Relaxed structures: I4/mmm Bi2O2Se(101) on P63/mmc TlInS2(0001)

2 cells of Bi2O2Se(101) on 4 of TlInS2(0001), with [010] along [2-1-10]; the film is strained by +3.8% and −1.1% in the plane and −0.7% along its normal. The learned potential PET-MAD placed the film on the substrate, for up to three pairs of terminations. DFT then relaxed up to 6 Å on each side of the interface, with the rest of the substrate held and the rest of the film rigid, and the same atoms of each slab alone.

The interface (24 Bi, 12 In, 24 O, 24 S, 12 Se and 12 Tl atoms), relaxed in r2SCAN+rVV10:
108
Lattice="-1.9211 3.3274 0 -11.5265 -6.6548 0 0 0 57.6" pbc="T T F"
Tl -9.574 -5.525 7.021
Tl -3.81 -2.198 7.021
S -11.511 -4.425 8.959
S -7.7 -4.443 8.997
S -5.748 -1.098 8.959
S -1.937 -1.115 8.997
In -9.586 -3.315 10.417
In -5.782 -3.336 10.418
In -3.823 0.012 10.417
In -0.019 -0.008 10.418
S -9.628 -5.557 11.858
S -7.669 -2.207 11.862
S -3.865 -2.229 11.858
S -1.905 1.121 11.862
Tl -11.526 -4.436 14.135
Tl -7.684 -4.436 14.135
Tl -5.763 -1.109 14.135
Tl -1.921 -1.109 14.135
S -9.605 -5.546 16.407
S -7.684 -2.218 16.407
S -3.842 -2.218 16.407
S -1.921 1.109 16.407
In -9.605 -3.327 17.851
In -5.763 -3.327 17.851
In -3.842 0 17.851
In 0 0 17.851
S -11.526 -4.436 19.295
S -7.684 -4.436 19.295
S -5.763 -1.109 19.295
S -1.921 -1.109 19.295
Tl -9.605 -5.546 21.568
Tl -7.684 -2.218 21.568
Tl -3.842 -2.218 21.568
Tl -1.921 1.109 21.568
S -1.874 -1.082 23.729
S -5.803 -1.132 23.801
S -11.49 -4.416 23.925
S -7.668 -4.427 23.922
In -3.819 0.014 25.117
In -11.523 -6.653 25.336
In -5.762 -3.326 25.331
In -9.56 -3.302 25.361
S -3.779 -2.181 26.568
S -1.995 1.066 26.672
S -11.455 -2.178 26.823
S -7.639 -2.192 26.863
Tl -5.537 -0.977 28.566
Tl -11.554 -4.454 28.711
Bi -9.569 -1.092 29.894
Bi -2.898 0.538 29.981
O -9.695 -3.385 30.172
O -4.957 1.569 30.247
Se -6.992 -1.827 31.218
Se -2.18 3.172 31.18
O -10.307 -1.521 31.973
O -3.616 0.124 32.053
Bi -10.325 -3.749 32.294
Bi -5.565 1.217 32.326
Bi -6.802 -3.927 33.566
Bi -2.006 1.058 33.568
O -8.938 -2.949 33.88
O -4.129 2.046 33.898
Se -12.568 -2.83 34.815
Se -5.868 -1.181 34.837
O -9.348 -0.969 35.743
O -2.624 0.694 35.743
Bi -9.453 -3.234 36.15
Bi -2.73 -1.57 36.15
Bi -7.762 -0.062 37.167
Bi -1.038 1.601 37.167
O -7.87 -2.334 37.575
O -3.067 2.657 37.575
Se -11.441 -2.179 38.498
Se -4.717 -0.515 38.498
O -8.291 -0.359 39.421
O -1.567 1.305 39.421
Bi -8.396 -2.623 39.828
Bi -1.672 -0.96 39.828
Bi -11.508 -4.443 40.845
Bi -6.705 0.548 40.845
O -6.813 -1.724 41.252
O -2.01 3.267 41.252
Se -10.384 -1.569 42.175
Se -3.66 0.095 42.175
O -12.036 -4.74 43.099
O -7.234 0.252 43.099
Bi -7.339 -2.013 43.505
Bi -0.615 -0.349 43.505
Bi -10.45 -3.833 44.523
Bi -5.648 1.158 44.523
O -12.479 -2.777 44.93
O -5.755 -1.113 44.93
Se -9.326 -0.958 45.853
Se -2.603 0.705 45.853
O -11.007 -4.148 46.775
O -6.204 0.843 46.775
Bi -13.124 -3.151 47.081
Bi -6.401 -1.488 47.081
Bi -9.55 -3.307 48.387
Bi -4.747 1.684 48.387
O -11.545 -2.24 48.62
O -4.821 -0.576 48.62
Se -8.231 -0.332 49.49
Se -1.507 1.332 49.49
O -10.254 -3.714 50.42
O -5.452 1.278 50.42
Bi -12.31 -2.676 50.608
Bi -5.586 -1.013 50.608

The strained slab of I4/mmm Bi2O2Se(101) alone (24 Bi, 24 O and 12 Se atoms), relaxed in r2SCAN+rVV10:
60
Lattice="-1.9211 3.3274 0 -11.5265 -6.6548 0 0 0 33.6" pbc="T T F"
Bi -9.52 -1.065 6.508
Bi -2.796 0.599 6.508
O -9.652 -3.363 6.709
O -4.85 1.629 6.709
Se -6.901 -1.775 7.595
Se -2.098 3.217 7.595
O -10.282 -1.507 8.499
O -3.558 0.156 8.5
Bi -10.327 -3.75 8.732
Bi -5.524 1.24 8.732
Bi -8.688 -0.584 10.064
Bi -1.964 1.079 10.064
O -8.894 -2.925 10.354
O -4.091 2.066 10.354
Se -12.559 -2.826 11.307
Se -5.835 -1.163 11.307
O -9.325 -0.959 12.208
O -2.601 0.705 12.208
Bi -9.43 -3.224 12.614
Bi -2.706 -1.56 12.614
Bi -7.739 -0.052 13.632
Bi -1.015 1.612 13.632
O -7.846 -2.324 14.039
O -3.044 2.667 14.039
Se -11.418 -2.169 14.962
Se -4.694 -0.505 14.962
O -8.268 -0.349 15.886
O -1.544 1.315 15.886
Bi -8.373 -2.613 16.292
Bi -1.649 -0.95 16.292
Bi -11.484 -4.433 17.31
Bi -6.682 0.558 17.31
O -6.789 -1.713 17.717
O -1.986 3.278 17.717
Se -10.36 -1.559 18.64
Se -3.636 0.105 18.64
O -12.013 -4.729 19.563
O -7.21 0.262 19.563
Bi -7.316 -2.003 19.97
Bi -0.592 -0.339 19.97
Bi -10.427 -3.822 20.987
Bi -5.624 1.169 20.987
O -12.456 -2.767 21.395
O -5.732 -1.103 21.395
Se -9.303 -0.948 22.317
Se -2.579 0.716 22.317
O -10.984 -4.138 23.239
O -6.181 0.853 23.239
Bi -13.101 -3.141 23.546
Bi -6.377 -1.477 23.546
Bi -9.526 -3.296 24.852
Bi -4.724 1.695 24.852
O -11.522 -2.23 25.085
O -4.798 -0.566 25.085
Se -8.207 -0.321 25.955
Se -1.484 1.342 25.955
O -10.231 -3.703 26.884
O -5.428 1.288 26.884
Bi -12.287 -2.666 27.073
Bi -5.563 -1.002 27.073
